Relaxed structures from a DFT study of W on Ta's site at the 1/2⟨111⟩ screw dislocation in Ta (Im-3m)

They can include metastable forms and reference structures, such as a clean host or a free molecule. Learned potentials proposed many of the starting structures, and made any amorphous part.

The defect in the dipole's cell (Ta404W), relaxed in PBEsol with the first 222 atoms held:
405
Lattice="20.1175 -20.9409 1.3583 20.1175 20.9409 -1.3583 0 0 8.5265" pbc="T T T"
Ta 11.43 10.471 -0.601
Ta 15.443 8.143 -0.408
Ta 23.479 8.151 -0.363
Ta 23.48 12.792 -0.355
Ta 19.458 5.823 -0.274
Ta 19.456 10.471 -0.34
Ta 19.476 1.164 -0.065
Ta 6.075 5.815 -0.018
Ta 15.485 -1.178 0.117
Ta 10.098 3.543 0.249
Ta 4.705 -1.177 0.336
Ta 10.095 8.146 0.263
Ta 11.452 -3.509 0.509
Ta 14.115 5.815 0.529
Ta 14.104 10.471 0.475
Ta 26.17 12.791 0.496
Ta 11.443 -8.153 0.598
Ta 18.118 8.146 0.607
Ta 22.138 10.472 0.596
Ta 8.746 1.156 0.714
Ta 4.737 3.485 0.741
Ta 22.137 5.828 0.661
Ta 22.138 15.115 0.682
Ta 18.129 3.491 0.756
Ta 7.401 -5.836 0.891
Ta 14.124 1.143 0.868
Ta 18.154 -1.172 1.024
Ta 22.176 -3.49 1.143
Ta 8.749 5.826 1.104
Ta 18.168 -5.827 1.238
Ta 3.366 -3.504 1.169
Ta 7.351 -1.213 1.179
Ta 22.187 -12.796 1.279
Ta 22.187 -8.145 1.292
Ta 14.141 -3.52 1.258
Ta 26.201 -10.47 1.424
Ta 14.135 -8.151 1.41
Ta 12.771 8.145 1.365
Ta 12.771 3.489 1.484
Ta 16.779 10.472 1.513
Ta 24.824 10.471 1.48
Ta 10.095 -5.832 1.634
Ta 10.096 -1.192 1.639
Ta 16.785 5.818 1.579
Ta 20.797 8.15 1.568
Ta 20.796 12.794 1.581
Ta 24.825 15.109 1.56
Ta 20.803 3.499 1.711
Ta 16.803 1.158 1.829
Ta 7.421 3.49 1.853
Ta 6.049 -3.521 2.023
Ta 20.829 -1.164 1.964
Ta 16.823 -3.507 2.117
Ta 12.84 -1.213 2.105
Ta 20.849 -10.471 2.239
Ta 20.847 -5.822 2.173
Ta 11.442 5.825 2.249
Ta 11.43 10.471 2.241
Ta 24.862 -12.799 2.291
Ta 16.826 -8.151 2.261
Ta 24.862 -8.143 2.306
Ta 12.789 -5.837 2.379
Ta 6.066 1.143 2.444
Ta 15.443 8.143 2.435
Ta 28.875 -10.47 2.5
Ta 23.479 8.151 2.48
Ta 19.456 10.471 2.502
Ta 23.48 12.792 2.488
Ta 11.444 1.152 2.59
Ta 15.453 3.483 2.594
Ta 19.458 5.823 2.568
Ta 8.746 -8.153 2.663
Ta 8.739 -3.509 2.764
Ta 19.476 1.164 2.777
Ta 6.075 5.815 2.825
Ta 19.502 -3.498 3.03
Ta 15.485 -1.178 2.959
Ta 23.519 -15.124 3.134
Ta 10.098 3.543 3.091
Ta 10.095 8.146 3.105
Ta 23.526 -10.471 3.228
Ta 19.508 -8.149 3.173
Ta 15.482 -5.833 3.197
Ta 23.52 -5.817 3.162
Ta 4.705 -1.177 3.178
Ta 14.104 10.471 3.317
Ta 26.17 12.791 3.339
Ta 27.534 -12.796 3.361
Ta 11.443 -8.153 3.44
Ta 11.452 -3.509 3.352
Ta 14.115 5.815 3.371
Ta 18.118 8.146 3.449
Ta 22.138 10.472 3.438
Ta 22.137 5.828 3.503
Ta 22.138 15.115 3.524
Ta 8.746 1.156 3.556
Ta 4.737 3.485 3.583
Ta 18.129 3.491 3.598
Ta 7.401 -5.836 3.733
Ta 14.124 1.143 3.71
Ta 18.154 -1.172 3.866
Ta 8.749 5.826 3.946
Ta 3.366 -3.504 4.011
Ta 22.176 -3.49 3.985
Ta 7.351 -1.213 4.021
Ta 22.187 -12.796 4.121
Ta 22.187 -8.145 4.134
Ta 18.168 -5.827 4.08
Ta 14.141 -3.52 4.1
Ta 12.771 8.145 4.207
Ta 26.201 -10.47 4.266
Ta 14.135 -8.151 4.252
Ta 12.771 3.489 4.326
Ta 24.824 10.471 4.322
Ta 16.785 5.818 4.422
Ta 20.797 8.15 4.41
Ta 16.779 10.472 4.355
Ta 20.796 12.794 4.423
Ta 24.825 15.109 4.402
Ta 10.095 -5.832 4.476
Ta 10.096 -1.192 4.481
Ta 20.803 3.499 4.553
Ta 16.803 1.158 4.671
Ta 7.421 3.49 4.695
Ta 20.829 -1.164 4.806
Ta 6.049 -3.521 4.865
Ta 12.84 -1.213 4.947
Ta 20.846 -5.822 5.015
Ta 16.823 -3.507 4.959
Ta 24.862 -12.799 5.134
Ta 20.849 -10.471 5.081
Ta 16.826 -8.151 5.103
Ta 24.862 -8.143 5.149
Ta 11.441 5.825 5.091
Ta 11.43 10.471 5.083
Ta 12.789 -5.837 5.221
Ta 28.875 -10.47 5.342
Ta 6.066 1.143 5.286
Ta 15.443 8.143 5.277
Ta 23.479 8.151 5.322
Ta 19.456 10.471 5.344
Ta 23.48 12.792 5.33
Ta 11.444 1.152 5.432
Ta 15.453 3.483 5.436
Ta 19.458 5.823 5.41
Ta 8.746 -8.153 5.505
Ta 8.739 -3.509 5.606
Ta 19.476 1.164 5.619
Ta 6.075 5.815 5.667
Ta 15.485 -1.178 5.801
Ta 19.502 -3.498 5.872
Ta 10.098 3.543 5.934
Ta 10.094 8.146 5.947
Ta 23.519 -15.124 5.976
Ta 19.508 -8.149 6.015
Ta 15.482 -5.833 6.039
Ta 23.52 -5.817 6.004
Ta 4.705 -1.177 6.02
Ta 23.526 -10.471 6.07
Ta 27.534 -12.796 6.204
Ta 11.452 -3.509 6.194
Ta 14.115 5.815 6.213
Ta 14.104 10.471 6.159
Ta 26.17 12.791 6.181
Ta 11.443 -8.153 6.282
Ta 22.137 5.828 6.345
Ta 18.118 8.146 6.291
Ta 22.138 10.472 6.28
Ta 8.746 1.156 6.398
Ta 4.736 3.485 6.425
Ta 18.129 3.491 6.441
Ta 22.138 15.115 6.365
Ta 7.401 -5.836 6.575
Ta 14.124 1.143 6.553
Ta 18.154 -1.172 6.708
Ta 22.176 -3.49 6.827
Ta 8.749 5.826 6.788
Ta 18.168 -5.827 6.922
Ta 3.366 -3.504 6.854
Ta 14.141 -3.52 6.942
Ta 7.351 -1.213 6.863
Ta 22.187 -12.796 6.963
Ta 22.187 -8.145 6.976
Ta 12.771 8.145 7.049
Ta 26.201 -10.47 7.108
Ta 14.135 -8.151 7.094
Ta 12.771 3.489 7.168
Ta 16.779 10.472 7.197
Ta 24.824 10.471 7.163
Ta 24.825 15.109 7.244
Ta 10.095 -5.832 7.318
Ta 10.096 -1.192 7.323
Ta 16.785 5.818 7.263
Ta 20.797 8.15 7.252
Ta 20.796 12.794 7.264
Ta 20.803 3.499 7.395
Ta 16.803 1.158 7.513
Ta 7.421 3.49 7.536
Ta 20.829 -1.164 7.649
Ta 6.049 -3.521 7.707
Ta 16.823 -3.507 7.802
Ta 12.839 -1.213 7.789
Ta 20.849 -10.471 7.924
Ta 16.826 -8.151 7.946
Ta 20.847 -5.822 7.858
Ta 11.442 5.825 7.933
Ta 24.862 -12.799 7.976
Ta 24.862 -8.143 7.991
Ta 12.789 -5.837 8.063
Ta 6.066 1.143 8.128
Ta 28.875 -10.47 8.185
Ta 8.746 -8.153 8.347
Ta 11.444 1.152 8.274
Ta 15.453 3.483 8.277
Ta 8.739 -3.509 8.448
Ta 19.502 -3.498 8.715
Ta 23.519 -15.124 8.819
Ta 23.52 -5.817 8.846
Ta 23.526 -10.471 8.913
Ta 19.508 -8.149 8.858
Ta 15.482 -5.833 8.882
Ta 27.534 -12.796 9.046
Ta 20.803 17.444 -1.093
Ta 27.516 10.471 -0.532
Ta 15.442 12.8 -0.39
Ta 23.484 3.507 -0.219
Ta 19.46 15.121 -0.245
Ta 34.231 3.49 -0.115
Ta 19.474 19.78 -0.006
Ta 30.275 1.208 0.193
Ta 30.21 5.835 0.251
Ta 27.54 -3.484 0.413
Ta 36.916 -1.157 0.417
Ta 27.535 -8.143 0.534
Ta 26.171 8.15 0.486
Ta 26.17 3.517 0.637
Ta 18.118 12.797 0.621
W 32.958 1.216 0.72
Ta 31.556 -5.82 0.799
Ta 18.128 17.452 0.804
Ta 22.153 1.172 0.875
Ta 26.186 -1.14 1.03
Ta 32.905 5.833 1
Ta 18.162 -15.117 1.217
Ta 35.57 -3.485 1.173
Ta 31.601 -1.111 1.233
Ta 18.168 -10.472 1.303
Ta 28.864 8.153 1.295
Ta 14.136 -12.792 1.399
Ta 26.193 -5.812 1.369
Ta 28.868 3.503 1.367
Ta 12.77 12.798 1.381
Ta 3.385 1.16 1.488
Ta 24.826 5.832 1.541
Ta 10.095 -10.47 1.626
Ta 30.212 -8.143 1.637
Ta 30.218 -3.528 1.646
Ta 35.558 1.17 1.553
Ta 16.787 15.124 1.613
Ta 20.803 17.444 1.748
Ta 24.822 1.178 1.781
Ta 20.827 -19.777 1.909
Ta 34.23 -5.814 1.924
Ta 31.589 3.496 1.94
Ta 16.813 -17.442 2.087
Ta 20.843 -15.121 2.147
Ta 24.856 -3.481 2.147
Ta 28.867 -1.143 2.139
Ta 31.56 8.153 2.072
Ta 16.824 -12.794 2.252
Ta 2.034 -1.171 2.282
Ta 34.255 -1.158 2.33
Ta 27.516 10.471 2.31
Ta 12.79 -10.471 2.428
Ta 27.52 5.834 2.355
Ta 28.866 -5.819 2.493
Ta 38.263 1.172 2.457
Ta 15.443 12.799 2.452
Ta 27.464 1.212 2.643
Ta 23.483 3.507 2.623
Ta 19.46 15.12 2.597
Ta 34.26 3.523 2.723
Ta 19.475 19.779 2.835
Ta 32.883 -3.485 2.906
Ta 23.503 -1.158 2.912
Ta 19.497 -17.445 2.994
Ta 30.226 1.19 3.042
Ta 30.214 5.828 3.089
Ta 15.48 -15.112 3.176
Ta 19.508 -12.795 3.16
Ta 15.481 -10.472 3.26
Ta 27.537 -3.485 3.252
Ta 36.919 -1.158 3.26
Ta 26.171 8.151 3.328
Ta 27.535 -8.143 3.376
Ta 32.95 1.2 3.522
Ta 26.167 3.519 3.48
Ta 18.118 12.797 3.464
Ta 31.556 -5.826 3.64
Ta 18.131 17.452 3.647
Ta 22.152 1.173 3.717
Ta 32.904 5.834 3.842
Ta 22.174 -17.451 3.944
Ta 26.18 -1.143 3.872
Ta 35.57 -3.486 4.019
Ta 18.164 -15.117 4.059
Ta 18.167 -10.472 4.145
Ta 31.562 -1.147 4.069
Ta 28.864 8.152 4.138
Ta 14.136 -12.794 4.241
Ta 26.192 -5.814 4.211
Ta 28.858 3.506 4.213
Ta 12.771 12.798 4.224
Ta 3.384 1.16 4.331
Ta 35.591 1.175 4.402
Ta 24.825 5.832 4.383
Ta 10.094 -10.47 4.468
Ta 30.211 -8.145 4.479
Ta 30.208 -3.543 4.489
Ta 16.785 15.127 4.454
Ta 24.82 1.178 4.624
Ta 20.803 17.444 4.592
Ta 20.827 -19.777 4.751
Ta 34.229 -5.815 4.765
Ta 31.571 3.505 4.791
Ta 16.819 -17.441 4.93
Ta 31.56 8.155 4.912
Ta 20.844 -15.121 4.988
Ta 24.854 -3.482 4.989
Ta 28.855 -1.151 4.984
Ta 16.826 -12.792 5.095
Ta 2.035 -1.171 5.125
Ta 34.235 -1.136 5.168
Ta 27.516 5.835 5.198
Ta 27.516 10.47 5.152
Ta 12.789 -10.472 5.27
Ta 28.864 -5.824 5.335
Ta 38.268 1.173 5.302
Ta 15.443 12.8 5.295
Ta 19.46 15.121 5.439
Ta 27.466 1.214 5.485
Ta 23.481 3.507 5.466
Ta 34.251 3.515 5.562
Ta 32.884 -3.486 5.748
Ta 19.473 19.78 5.677
Ta 19.5 -17.443 5.835
Ta 23.502 -1.157 5.755
Ta 30.227 1.19 5.881
Ta 30.21 5.836 5.931
Ta 15.48 -15.111 6.021
Ta 19.509 -12.794 6.002
Ta 15.481 -10.471 6.102
Ta 27.534 -3.487 6.097
Ta 36.916 -1.157 6.102
Ta 27.534 -8.143 6.218
Ta 26.17 8.151 6.17
Ta 26.165 3.52 6.323
Ta 18.118 12.797 6.305
Ta 32.941 1.219 6.446
Ta 31.556 -5.824 6.483
Ta 18.128 17.453 6.487
Ta 22.152 1.172 6.56
Ta 26.184 -1.141 6.717
Ta 32.906 5.837 6.683
Ta 22.175 -17.45 6.786
Ta 18.166 -15.115 6.902
Ta 35.566 -3.478 6.861
Ta 31.564 -1.144 6.91
Ta 18.167 -10.472 6.988
Ta 28.862 8.156 6.979
Ta 14.136 -12.791 7.084
Ta 26.192 -5.813 7.054
Ta 28.859 3.503 7.054
Ta 12.771 12.799 7.066
Ta 3.385 1.16 7.173
Ta 35.602 1.179 7.241
Ta 24.824 5.832 7.226
Ta 10.094 -10.469 7.31
Ta 30.212 -8.144 7.322
Ta 30.208 -3.542 7.33
Ta 16.786 15.127 7.297
Ta 24.825 1.179 7.466
Ta 20.829 -19.777 7.592
Ta 34.23 -5.811 7.609
Ta 31.563 3.532 7.628
Ta 16.817 -17.436 7.771
Ta 20.844 -15.121 7.832
Ta 24.856 -3.481 7.832
Ta 28.868 -1.143 7.828
Ta 31.559 8.153 7.755
Ta 16.824 -12.793 7.937
Ta 2.034 -1.171 7.967
Ta 34.238 -1.117 8.018
Ta 27.518 5.835 8.039
Ta 12.789 -10.472 8.113
Ta 38.268 1.173 8.147
Ta 28.865 -5.822 8.178
Ta 27.481 1.214 8.328
Ta 32.886 -3.475 8.593
Ta 23.505 -1.157 8.596
Ta 19.497 -17.443 8.678
Ta 19.508 -12.794 8.845
Ta 15.477 -15.115 8.866
Ta 15.481 -10.471 8.945
Ta 22.173 -17.451 9.628

The defect in the dipole's cell (Ta404W), relaxed in PBEsol with the first 222 atoms held:
405
Lattice="20.1175 -20.9409 1.3583 20.1175 20.9409 -1.3583 0 0 8.5265" pbc="T T T"
Ta 20.804 17.443 -1.094
Ta 11.43 10.471 -0.601
Ta 15.443 8.143 -0.408
Ta 23.48 12.792 -0.355
Ta 19.458 5.823 -0.274
Ta 19.456 10.471 -0.34
Ta 19.46 15.12 -0.248
Ta 6.075 5.815 -0.018
Ta 15.485 -1.178 0.117
Ta 10.098 3.543 0.249
Ta 4.705 -1.177 0.336
Ta 10.095 8.146 0.263
Ta 11.452 -3.509 0.509
Ta 14.115 5.815 0.529
Ta 14.104 10.471 0.475
Ta 26.17 12.791 0.496
Ta 11.443 -8.153 0.598
Ta 18.118 8.146 0.607
Ta 22.138 10.472 0.596
Ta 18.118 12.797 0.62
Ta 8.746 1.156 0.714
Ta 4.737 3.485 0.741
Ta 22.138 15.115 0.682
Ta 18.129 3.491 0.756
Ta 7.401 -5.836 0.891
Ta 14.124 1.143 0.868
Ta 18.154 -1.172 1.024
Ta 8.749 5.826 1.104
Ta 18.168 -5.827 1.238
Ta 3.366 -3.504 1.169
Ta 7.351 -1.213 1.179
Ta 22.187 -12.796 1.279
Ta 18.167 -10.471 1.303
Ta 22.187 -8.145 1.292
Ta 14.141 -3.52 1.258
Ta 26.201 -10.47 1.424
Ta 14.135 -8.151 1.41
Ta 12.771 8.145 1.365
Ta 3.385 1.16 1.489
Ta 12.771 3.489 1.484
Ta 16.779 10.472 1.513
Ta 10.095 -5.832 1.634
Ta 10.096 -1.192 1.639
Ta 16.785 5.818 1.579
Ta 20.797 8.15 1.568
Ta 20.796 12.794 1.581
Ta 24.825 15.109 1.56
Ta 20.804 17.443 1.748
Ta 16.803 1.158 1.829
Ta 7.421 3.49 1.853
Ta 6.049 -3.521 2.023
Ta 20.845 -15.119 2.147
Ta 16.823 -3.507 2.117
Ta 12.84 -1.213 2.105
Ta 20.849 -10.471 2.239
Ta 20.847 -5.822 2.173
Ta 11.442 5.825 2.249
Ta 11.43 10.471 2.241
Ta 24.862 -12.799 2.291
Ta 16.826 -8.151 2.261
Ta 2.035 -1.172 2.281
Ta 12.789 -5.837 2.379
Ta 6.066 1.143 2.444
Ta 15.443 8.143 2.435
Ta 28.875 -10.47 2.5
Ta 19.456 10.471 2.502
Ta 23.48 12.792 2.488
Ta 11.444 1.152 2.59
Ta 15.453 3.483 2.594
Ta 19.458 5.823 2.568
Ta 19.46 15.12 2.594
Ta 8.746 -8.153 2.663
Ta 8.739 -3.509 2.764
Ta 6.075 5.815 2.825
Ta 19.502 -3.498 3.03
Ta 15.485 -1.178 2.959
Ta 23.519 -15.124 3.134
Ta 10.098 3.543 3.091
Ta 10.095 8.146 3.105
Ta 19.509 -12.793 3.16
Ta 23.526 -10.471 3.228
Ta 19.508 -8.149 3.173
Ta 15.482 -5.833 3.197
Ta 4.705 -1.177 3.178
Ta 14.104 10.471 3.317
Ta 26.17 12.791 3.339
Ta 27.534 -12.796 3.361
Ta 11.443 -8.153 3.44
Ta 11.452 -3.509 3.352
Ta 14.115 5.815 3.371
Ta 18.118 8.146 3.449
Ta 22.138 10.472 3.438
Ta 18.118 12.796 3.462
Ta 22.138 15.115 3.524
Ta 8.746 1.156 3.556
Ta 4.737 3.485 3.583
Ta 18.129 3.491 3.598
Ta 7.401 -5.836 3.733
Ta 14.124 1.143 3.71
Ta 22.175 -17.45 3.944
Ta 18.154 -1.172 3.866
Ta 8.749 5.826 3.946
Ta 3.366 -3.504 4.011
Ta 7.351 -1.213 4.021
Ta 22.187 -12.796 4.121
Ta 18.167 -10.471 4.145
Ta 22.187 -8.145 4.134
Ta 18.168 -5.827 4.08
Ta 14.141 -3.52 4.1
Ta 12.771 8.145 4.207
Ta 26.201 -10.47 4.266
Ta 14.135 -8.151 4.252
Ta 3.385 1.16 4.331
Ta 12.771 3.489 4.326
Ta 16.785 5.818 4.422
Ta 20.797 8.15 4.41
Ta 16.779 10.472 4.355
Ta 20.796 12.794 4.423
Ta 24.825 15.109 4.402
Ta 10.095 -5.832 4.476
Ta 10.096 -1.192 4.481
Ta 20.804 17.443 4.59
Ta 16.803 1.158 4.671
Ta 7.421 3.49 4.695
Ta 6.049 -3.521 4.865
Ta 12.84 -1.213 4.947
Ta 20.845 -15.119 4.989
Ta 20.846 -5.822 5.015
Ta 16.823 -3.507 4.959
Ta 24.862 -12.799 5.134
Ta 20.849 -10.471 5.081
Ta 16.826 -8.151 5.103
Ta 2.035 -1.172 5.123
Ta 11.441 5.825 5.091
Ta 11.43 10.471 5.083
Ta 12.789 -5.837 5.221
Ta 28.875 -10.47 5.342
Ta 6.066 1.143 5.286
Ta 15.443 8.143 5.277
Ta 19.456 10.471 5.344
Ta 23.48 12.792 5.33
Ta 11.444 1.152 5.432
Ta 15.453 3.483 5.436
Ta 19.458 5.823 5.41
Ta 19.46 15.12 5.436
Ta 8.746 -8.153 5.505
Ta 8.739 -3.509 5.606
Ta 6.075 5.815 5.667
Ta 15.485 -1.178 5.801
Ta 19.502 -3.498 5.872
Ta 10.098 3.543 5.934
Ta 10.094 8.146 5.947
Ta 23.519 -15.124 5.976
Ta 19.509 -12.793 6.002
Ta 19.508 -8.149 6.015
Ta 15.482 -5.833 6.039
Ta 4.705 -1.177 6.02
Ta 23.526 -10.471 6.07
Ta 27.534 -12.796 6.204
Ta 11.452 -3.509 6.194
Ta 14.115 5.815 6.213
Ta 14.104 10.471 6.159
Ta 26.17 12.791 6.181
Ta 11.443 -8.153 6.282
Ta 18.118 8.146 6.291
Ta 22.138 10.472 6.28
Ta 18.118 12.796 6.304
Ta 8.746 1.156 6.398
Ta 4.736 3.485 6.425
Ta 18.129 3.491 6.441
Ta 22.138 15.115 6.365
Ta 7.401 -5.836 6.575
Ta 14.124 1.143 6.553
Ta 18.154 -1.172 6.708
Ta 22.175 -17.45 6.786
Ta 8.749 5.826 6.788
Ta 18.168 -5.827 6.922
Ta 3.366 -3.504 6.854
Ta 14.141 -3.52 6.942
Ta 7.351 -1.213 6.863
Ta 22.187 -12.796 6.963
Ta 18.167 -10.471 6.987
Ta 22.187 -8.145 6.976
Ta 12.771 8.145 7.049
Ta 26.201 -10.47 7.108
Ta 14.135 -8.151 7.094
Ta 3.385 1.16 7.173
Ta 12.771 3.489 7.168
Ta 16.779 10.472 7.197
Ta 24.825 15.109 7.244
Ta 10.095 -5.832 7.318
Ta 10.096 -1.192 7.323
Ta 16.785 5.818 7.263
Ta 20.797 8.15 7.252
Ta 20.796 12.794 7.264
Ta 16.803 1.158 7.513
Ta 7.421 3.49 7.536
Ta 6.049 -3.521 7.707
Ta 20.845 -15.119 7.831
Ta 16.823 -3.507 7.802
Ta 12.839 -1.213 7.789
Ta 20.849 -10.471 7.924
Ta 16.826 -8.151 7.946
Ta 20.847 -5.822 7.858
Ta 11.442 5.825 7.933
Ta 24.862 -12.799 7.976
Ta 2.035 -1.172 7.965
Ta 12.789 -5.837 8.063
Ta 6.066 1.143 8.128
Ta 28.875 -10.47 8.185
Ta 8.746 -8.153 8.347
Ta 11.444 1.152 8.274
Ta 15.453 3.483 8.277
Ta 8.739 -3.509 8.448
Ta 19.502 -3.498 8.715
Ta 23.519 -15.124 8.819
Ta 19.508 -12.793 8.845
Ta 23.526 -10.471 8.913
Ta 19.508 -8.149 8.858
Ta 15.482 -5.833 8.882
Ta 27.534 -12.796 9.046
Ta 22.175 -17.45 9.629
Ta 27.517 10.471 -0.532
Ta 23.481 8.15 -0.364
Ta 15.443 12.8 -0.393
Ta 23.486 3.506 -0.221
Ta 19.477 1.165 -0.066
Ta 34.243 3.514 -0.115
Ta 19.476 19.779 -0.009
W 30.207 1.201 0.264
Ta 30.21 5.83 0.265
Ta 27.536 -3.487 0.412
Ta 36.915 -1.156 0.413
Ta 27.535 -8.143 0.534
Ta 26.172 8.15 0.486
Ta 26.178 3.514 0.632
Ta 32.909 1.214 0.733
Ta 22.14 5.827 0.659
Ta 31.556 -5.823 0.795
Ta 18.129 17.453 0.798
Ta 22.156 1.173 0.872
Ta 26.19 -1.139 1.023
Ta 32.903 5.835 1.014
Ta 22.178 -3.488 1.142
Ta 18.165 -15.115 1.219
Ta 35.567 -3.482 1.16
Ta 31.548 -1.153 1.181
Ta 28.862 8.153 1.3
Ta 14.134 -12.791 1.405
Ta 26.191 -5.814 1.369
Ta 28.875 3.497 1.369
Ta 12.771 12.798 1.38
Ta 24.827 5.831 1.539
Ta 24.825 10.471 1.479
Ta 10.094 -10.471 1.628
Ta 30.211 -8.144 1.636
Ta 30.206 -3.539 1.649
Ta 35.592 1.18 1.564
Ta 16.786 15.126 1.607
Ta 20.805 3.499 1.71
Ta 24.827 1.179 1.776
Ta 20.829 -19.777 1.909
Ta 34.23 -5.814 1.916
Ta 20.831 -1.163 1.963
Ta 31.566 3.517 1.991
Ta 16.818 -17.438 2.091
Ta 24.856 -3.481 2.146
Ta 28.858 -1.147 2.146
Ta 31.56 8.153 2.08
Ta 16.824 -12.793 2.255
Ta 24.862 -8.142 2.307
Ta 34.236 -1.138 2.302
Ta 27.517 10.471 2.31
Ta 12.789 -10.471 2.431
Ta 27.522 5.831 2.353
Ta 15.443 12.8 2.449
Ta 28.864 -5.823 2.492
Ta 38.269 1.173 2.462
Ta 23.481 8.15 2.478
Ta 27.471 1.217 2.624
Ta 23.486 3.507 2.62
Ta 34.253 3.518 2.724
Ta 19.477 1.165 2.776
Ta 19.475 19.778 2.834
Ta 32.883 -3.486 2.889
Ta 23.505 -1.156 2.909
Ta 19.5 -17.442 2.994
Ta 30.225 1.194 3.059
Ta 30.211 5.831 3.109
Ta 15.479 -15.111 3.184
Ta 23.52 -5.816 3.162
Ta 15.481 -10.471 3.262
Ta 27.536 -3.486 3.256
Ta 36.918 -1.156 3.253
Ta 26.172 8.15 3.328
Ta 27.534 -8.143 3.377
Ta 26.17 3.52 3.475
Ta 22.139 5.827 3.501
Ta 31.556 -5.822 3.637
Ta 32.957 1.214 3.576
Ta 18.13 17.452 3.64
Ta 22.152 1.174 3.715
Ta 26.185 -1.14 3.866
Ta 32.904 5.835 3.858
Ta 22.177 -3.489 3.984
Ta 35.569 -3.482 4.002
Ta 31.554 -1.15 4.027
Ta 18.166 -15.115 4.06
Ta 28.863 8.154 4.141
Ta 14.135 -12.79 4.248
Ta 26.191 -5.813 4.212
Ta 28.861 3.504 4.217
Ta 12.771 12.798 4.221
Ta 24.825 10.471 4.321
Ta 35.601 1.18 4.41
Ta 24.824 5.833 4.382
Ta 16.786 15.125 4.449
Ta 10.094 -10.47 4.47
Ta 30.211 -8.144 4.478
Ta 30.208 -3.54 4.492
Ta 24.822 1.181 4.618
Ta 20.804 3.5 4.552
Ta 20.828 -19.777 4.751
Ta 34.231 -5.813 4.759
Ta 20.83 -1.163 4.805
Ta 31.56 3.503 4.834
Ta 16.822 -17.436 4.933
Ta 31.56 8.153 4.923
Ta 24.853 -3.481 4.988
Ta 28.867 -1.144 4.993
Ta 16.825 -12.791 5.097
Ta 24.863 -8.142 5.149
Ta 34.237 -1.141 5.146
Ta 27.518 5.836 5.196
Ta 27.517 10.471 5.152
Ta 12.789 -10.47 5.273
Ta 28.864 -5.822 5.335
Ta 38.271 1.173 5.304
Ta 23.481 8.151 5.32
Ta 15.443 12.8 5.291
Ta 27.465 1.213 5.464
Ta 23.483 3.508 5.463
Ta 19.477 1.165 5.618
Ta 34.252 3.52 5.567
Ta 32.884 -3.489 5.73
Ta 19.474 19.779 5.676
Ta 19.501 -17.442 5.837
Ta 23.505 -1.154 5.753
Ta 30.21 5.832 5.948
Ta 15.48 -15.109 6.026
Ta 23.52 -5.816 6.004
Ta 30.194 1.194 5.99
Ta 15.481 -10.471 6.104
Ta 27.537 -3.484 6.098
Ta 36.918 -1.157 6.097
Ta 27.535 -8.143 6.218
Ta 26.171 8.151 6.17
Ta 26.169 3.517 6.319
Ta 22.139 5.827 6.344
Ta 32.951 1.217 6.416
Ta 31.557 -5.824 6.479
Ta 18.129 17.452 6.482
Ta 22.154 1.174 6.557
Ta 26.186 -1.139 6.71
Ta 32.9 5.83 6.701
Ta 22.178 -3.488 6.827
Ta 35.567 -3.483 6.844
Ta 18.166 -15.115 6.904
Ta 31.563 -1.153 6.873
Ta 28.863 8.152 6.983
Ta 14.134 -12.792 7.09
Ta 26.192 -5.813 7.054
Ta 28.854 3.518 7.06
Ta 12.771 12.798 7.064
Ta 24.825 5.831 7.224
Ta 24.825 10.471 7.163
Ta 10.094 -10.471 7.313
Ta 30.211 -8.144 7.32
Ta 30.211 -3.539 7.335
Ta 35.596 1.177 7.253
Ta 16.786 15.126 7.291
Ta 20.805 3.499 7.394
Ta 24.83 1.181 7.464
Ta 20.829 -19.777 7.594
Ta 34.231 -5.814 7.602
Ta 20.83 -1.163 7.648
Ta 31.545 3.494 7.682
Ta 16.818 -17.436 7.776
Ta 24.856 -3.481 7.83
Ta 28.873 -1.148 7.837
Ta 31.56 8.153 7.764
Ta 16.824 -12.792 7.939
Ta 24.862 -8.142 7.991
Ta 34.232 -1.14 7.988
Ta 27.518 5.836 8.04
Ta 12.789 -10.471 8.115
Ta 38.266 1.173 8.147
Ta 28.865 -5.823 8.176
Ta 27.511 1.213 8.308
Ta 32.884 -3.489 8.575
Ta 23.507 -1.155 8.593
Ta 19.499 -17.442 8.679
Ta 23.521 -5.816 8.846
Ta 15.477 -15.111 8.869
Ta 15.481 -10.471 8.947
